Relaxed structures from a DFT study of CH3CH(CH3)O adsorbed on Ni(111)

They can include metastable forms and reference structures, such as a clean host or a free molecule. Learned potentials proposed many of the starting structures, and made any amorphous part.

A slab (C3H7Ni64O, net moment 40 μB), relaxed in rev-vdW-DF2 with the first 32 atoms held:
75
Lattice="9.8909 0 0 -4.9455 8.5658 0 0 0 22.5" pbc="T T F"
Ni 0 0 6
Ni 2.473 0 6
Ni 4.946 0 6
Ni 7.418 0 6
Ni -1.236 2.141 6
Ni 1.236 2.141 6
Ni 3.709 2.141 6
Ni 6.182 2.141 6
Ni -2.473 4.283 6
Ni 0 4.283 6
Ni 2.473 4.283 6
Ni 4.946 4.283 6
Ni -3.709 6.424 6
Ni -1.236 6.424 6
Ni 1.236 6.424 6
Ni 3.709 6.424 6
Ni 0 1.428 8.019
Ni 2.473 1.428 8.019
Ni 4.946 1.428 8.019
Ni 7.418 1.428 8.019
Ni -1.236 3.569 8.019
Ni 1.236 3.569 8.019
Ni 3.709 3.569 8.019
Ni 6.182 3.569 8.019
Ni -2.473 5.71 8.019
Ni 0 5.71 8.019
Ni 2.473 5.71 8.019
Ni 4.946 5.71 8.019
Ni -3.709 7.852 8.019
Ni -1.236 7.852 8.019
Ni 1.236 7.852 8.019
Ni 3.709 7.852 8.019
Ni 1.241 0.711 10.024
Ni 3.711 0.711 10.025
Ni 6.182 0.71 10.026
Ni 8.66 0.71 10.026
Ni 0.006 2.852 10.025
Ni 4.947 2.852 10.027
Ni 7.422 2.853 10.033
Ni -1.233 4.998 10.026
Ni 1.244 4.997 10.037
Ni 3.71 4.996 10.037
Ni 6.186 4.997 10.027
Ni -2.469 7.138 10.025
Ni 2.476 7.131 10.037
Ni 2.478 2.872 10.058
Ni 0.019 7.127 10.058
Ni 4.933 7.125 10.059
Ni 0.012 0.01 12.026
Ni 4.937 0.011 12.026
Ni 7.419 0.042 12.006
Ni -1.232 2.139 12.031
Ni 1.234 2.126 12.025
Ni 3.719 2.125 12.027
Ni 6.186 2.14 12.031
Ni -2.47 4.28 12.031
Ni -0.036 4.261 12.006
Ni 4.988 4.258 12.01
Ni -3.69 6.424 12.027
Ni -1.25 6.426 12.026
Ni -2.471 8.565 12.028
Ni 2.479 4.224 12.089
Ni 3.762 6.449 12.09
Ni 1.187 6.452 12.088
O 2.472 5.71 13.353
C 2.469 5.71 14.816
H 1.276 3.902 14.899
H 3.365 7.682 14.9
H 0.332 5.419 14.976
H 1.579 7.674 14.981
H 3.402 5.193 15.104
C 1.263 4.927 15.301
C 2.492 7.147 15.303
H 1.266 4.872 16.4
H 2.543 7.172 16.402

A slab (C3H7Ni64O, net moment 40 μB), relaxed in rev-vdW-DF2 with the first 32 atoms held:
75
Lattice="9.8909 0 0 -4.9455 8.5658 0 0 0 22.5" pbc="T T F"
Ni 0 0 6
Ni 2.473 0 6
Ni 4.946 0 6
Ni 7.418 0 6
Ni -1.236 2.141 6
Ni 1.236 2.141 6
Ni 3.709 2.141 6
Ni 6.182 2.141 6
Ni -2.473 4.283 6
Ni 0 4.283 6
Ni 2.473 4.283 6
Ni 4.946 4.283 6
Ni -3.709 6.424 6
Ni -1.236 6.424 6
Ni 1.236 6.424 6
Ni 3.709 6.424 6
Ni 0 1.428 8.019
Ni 2.473 1.428 8.019
Ni 4.946 1.428 8.019
Ni 7.418 1.428 8.019
Ni -1.236 3.569 8.019
Ni 1.236 3.569 8.019
Ni 3.709 3.569 8.019
Ni 6.182 3.569 8.019
Ni -2.473 5.71 8.019
Ni 0 5.71 8.019
Ni 2.473 5.71 8.019
Ni 4.946 5.71 8.019
Ni -3.709 7.852 8.019
Ni -1.236 7.852 8.019
Ni 1.236 7.852 8.019
Ni 3.709 7.852 8.019
Ni 1.238 0.71 10.027
Ni 3.713 0.712 10.033
Ni 6.188 0.711 10.026
Ni 0.001 2.855 10.037
Ni 2.477 2.856 10.027
Ni 4.949 2.856 10.026
Ni 7.426 2.856 10.037
Ni -1.233 4.99 10.037
Ni 3.713 4.997 10.025
Ni -2.472 7.135 10.026
Ni 0.006 7.134 10.026
Ni 2.477 7.136 10.024
Ni 4.947 7.135 10.025
Ni 8.66 0.731 10.058
Ni 1.224 4.984 10.058
Ni 6.201 4.986 10.058
Ni 1.279 2.117 12.01
Ni 3.712 2.138 12.031
Ni 6.146 2.119 12.006
Ni 2.492 4.282 12.027
Ni 4.932 4.284 12.026
Ni 1.249 6.434 12.026
Ni 3.711 6.423 12.028
Ni 6.174 6.435 12.026
Ni -1.235 6.466 12.006
Ni -4.935 8.549 12.027
Ni -2.468 8.565 12.031
Ni 0.004 8.563 12.031
Ni 2.471 8.55 12.026
Ni 8.661 2.083 12.089
Ni 0.054 4.307 12.089
Ni 7.369 4.311 12.089
O -1.235 3.568 13.353
C -1.232 3.567 14.816
H 7.439 1.777 14.901
H -0.306 5.525 14.9
H 6.518 3.308 14.985
H -2.093 5.544 14.985
H -0.306 3.037 15.1
C 7.443 2.801 15.304
C -1.187 5.003 15.304
H 7.45 2.744 16.403
H -1.133 5.026 16.403

A slab (C3H7Ni64O, net moment 39.9 μB), relaxed in rev-vdW-DF2 with the first 32 atoms held:
75
Lattice="9.8909 0 0 -4.9455 8.5658 0 0 0 22.5" pbc="T T F"
Ni 0 0 6
Ni 2.473 0 6
Ni 4.946 0 6
Ni 7.418 0 6
Ni -1.236 2.141 6
Ni 1.236 2.141 6
Ni 3.709 2.141 6
Ni 6.182 2.141 6
Ni -2.473 4.283 6
Ni 0 4.283 6
Ni 2.473 4.283 6
Ni 4.946 4.283 6
Ni -3.709 6.424 6
Ni -1.236 6.424 6
Ni 1.236 6.424 6
Ni 3.709 6.424 6
Ni 0 1.428 8.019
Ni 2.473 1.428 8.019
Ni 4.946 1.428 8.019
Ni 7.418 1.428 8.019
Ni -1.236 3.569 8.019
Ni 1.236 3.569 8.019
Ni 3.709 3.569 8.019
Ni 6.182 3.569 8.019
Ni -2.473 5.71 8.019
Ni 0 5.71 8.019
Ni 2.473 5.71 8.019
Ni 4.946 5.71 8.019
Ni -3.709 7.852 8.019
Ni -1.236 7.852 8.019
Ni 1.236 7.852 8.019
Ni 3.709 7.852 8.019
Ni 1.238 0.711 10.026
Ni 3.713 0.712 10.033
Ni 6.189 0.711 10.026
Ni 0 2.856 10.037
Ni 2.477 2.856 10.026
Ni 4.949 2.857 10.026
Ni 7.426 2.855 10.037
Ni -1.232 4.99 10.037
Ni 3.713 4.997 10.025
Ni -2.472 7.135 10.026
Ni 0.006 7.134 10.026
Ni 2.477 7.136 10.025
Ni 4.947 7.135 10.024
Ni 8.659 0.731 10.058
Ni 1.224 4.984 10.058
Ni 6.201 4.985 10.058
Ni 1.28 2.117 12.008
Ni 3.714 2.138 12.031
Ni 6.147 2.119 12.008
Ni 2.494 4.283 12.026
Ni 4.933 4.284 12.027
Ni 1.249 6.435 12.026
Ni 3.712 6.423 12.028
Ni 6.175 6.435 12.025
Ni -1.234 6.466 12.006
Ni -4.935 8.549 12.026
Ni -2.468 8.564 12.03
Ni 0.005 8.564 12.032
Ni 2.471 8.551 12.027
Ni 8.661 2.083 12.089
Ni 0.056 4.309 12.091
Ni 7.371 4.31 12.086
O -1.235 3.568 13.353
C -1.252 3.566 14.815
H 0 1.799 14.91
H -2.22 5.504 14.897
H 0.89 3.348 15.005
H -0.435 5.559 14.992
H 7.72 3.017 15.09
C -0.028 2.822 15.315
C -1.331 5 15.305
H -0.045 2.763 16.413
H -1.391 5.02 16.404

A slab (C3H7Ni64O, net moment 40.2 μB), relaxed in rev-vdW-DF2 with the first 32 atoms held:
75
Lattice="9.8909 0 0 -4.9455 8.5658 0 0 0 22.5" pbc="T T F"
Ni 0 0 6
Ni 2.473 0 6
Ni 4.946 0 6
Ni 7.418 0 6
Ni -1.236 2.141 6
Ni 1.236 2.141 6
Ni 3.709 2.141 6
Ni 6.182 2.141 6
Ni -2.473 4.283 6
Ni 0 4.283 6
Ni 2.473 4.283 6
Ni 4.946 4.283 6
Ni -3.709 6.424 6
Ni -1.236 6.424 6
Ni 1.236 6.424 6
Ni 3.709 6.424 6
Ni 0 1.428 8.019
Ni 2.473 1.428 8.019
Ni 4.946 1.428 8.019
Ni 7.418 1.428 8.019
Ni -1.236 3.569 8.019
Ni 1.236 3.569 8.019
Ni 3.709 3.569 8.019
Ni 6.182 3.569 8.019
Ni -2.473 5.71 8.019
Ni 0 5.71 8.019
Ni 2.473 5.71 8.019
Ni 4.946 5.71 8.019
Ni -3.709 7.852 8.019
Ni -1.236 7.852 8.019
Ni 1.236 7.852 8.019
Ni 3.709 7.852 8.019
Ni 1.24 0.713 10.029
Ni 3.721 0.705 10.045
Ni 6.185 0.712 10.028
Ni 8.65 0.704 10.046
Ni 7.412 2.849 10.045
Ni 0.001 2.852 10.02
Ni 2.479 2.852 10.021
Ni 4.959 2.85 10.044
Ni -1.232 4.994 10.029
Ni 1.24 4.998 10.021
Ni 3.712 4.994 10.029
Ni 6.186 4.995 10.03
Ni -2.469 7.136 10.029
Ni 0.002 7.148 10.045
Ni 2.479 7.147 10.044
Ni 4.95 7.136 10.03
Ni 1.24 2.142 12.025
Ni -1.195 2.159 12.01
Ni 3.675 2.162 12.008
Ni -2.465 4.293 12.028
Ni 0.004 4.281 12.026
Ni 2.475 4.28 12.025
Ni 4.946 4.295 12.025
Ni -3.704 6.422 12.034
Ni -1.241 6.414 12.026
Ni 1.243 6.38 12.008
Ni 3.724 6.414 12.027
Ni -4.928 8.559 12.028
Ni -2.483 8.56 12.026
Ni 6.184 2.178 12.092
Ni -0.031 8.548 12.096
Ni 2.513 8.544 12.098
O 6.189 0.714 13.39
C 6.198 0.721 14.851
H 5.011 2.533 14.935
H 2.144 7.312 14.939
H 4.064 1.018 15.024
H 0.358 7.326 15.025
H 7.134 1.236 15.13
C 4.998 1.51 15.341
C 1.274 7.851 15.344
H 5.007 1.569 16.439
H 1.327 7.828 16.442

A slab (C3H7Ni64O, net moment 40.2 μB), relaxed in rev-vdW-DF2 with the first 32 atoms held:
75
Lattice="9.8909 0 0 -4.9455 8.5658 0 0 0 22.5" pbc="T T F"
Ni 0 0 6
Ni 2.473 0 6
Ni 4.946 0 6
Ni 7.418 0 6
Ni -1.236 2.141 6
Ni 1.236 2.141 6
Ni 3.709 2.141 6
Ni 6.182 2.141 6
Ni -2.473 4.283 6
Ni 0 4.283 6
Ni 2.473 4.283 6
Ni 4.946 4.283 6
Ni -3.709 6.424 6
Ni -1.236 6.424 6
Ni 1.236 6.424 6
Ni 3.709 6.424 6
Ni 0 1.428 8.019
Ni 2.473 1.428 8.019
Ni 4.946 1.428 8.019
Ni 7.418 1.428 8.019
Ni -1.236 3.569 8.019
Ni 1.236 3.569 8.019
Ni 3.709 3.569 8.019
Ni 6.182 3.569 8.019
Ni -2.473 5.71 8.019
Ni 0 5.71 8.019
Ni 2.473 5.71 8.019
Ni 4.946 5.71 8.019
Ni -3.709 7.852 8.019
Ni -1.236 7.852 8.019
Ni 1.236 7.852 8.019
Ni 3.709 7.852 8.019
Ni 1.23 0.707 10.046
Ni 3.711 0.71 10.02
Ni 6.188 0.71 10.021
Ni 8.668 0.708 10.044
Ni 0.005 2.853 10.03
Ni 2.478 2.852 10.029
Ni 4.949 2.856 10.021
Ni 7.422 2.852 10.029
Ni -1.231 4.994 10.03
Ni 1.241 4.994 10.029
Ni 3.712 5.006 10.045
Ni 6.188 5.005 10.044
Ni -2.477 7.128 10.045
Ni 0.004 7.137 10.029
Ni 2.485 7.129 10.045
Ni 4.949 7.136 10.027
Ni 2.515 0.016 12.01
Ni 4.949 0 12.025
Ni 7.384 0.019 12.008
Ni 3.713 2.139 12.026
Ni 6.184 2.138 12.025
Ni -1.235 2.153 12.025
Ni 1.244 2.15 12.028
Ni 4.952 4.238 12.008
Ni -2.457 4.271 12.026
Ni 0.005 4.28 12.034
Ni 2.468 4.272 12.026
Ni -1.218 6.417 12.028
Ni 1.227 6.418 12.026
Ni 0.003 0.035 12.093
Ni -3.667 6.402 12.096
Ni 3.678 6.405 12.095
O 4.953 7.133 13.389
C 4.964 7.134 14.85
H 8.697 0.362 14.94
H 5.884 5.173 14.929
H 4.098 5.16 15.02
H 2.826 7.401 15.027
H -3.998 7.661 15.131
C 5.007 5.697 15.337
C 3.753 7.904 15.344
H 5.064 5.672 16.435
H 3.764 7.962 16.442
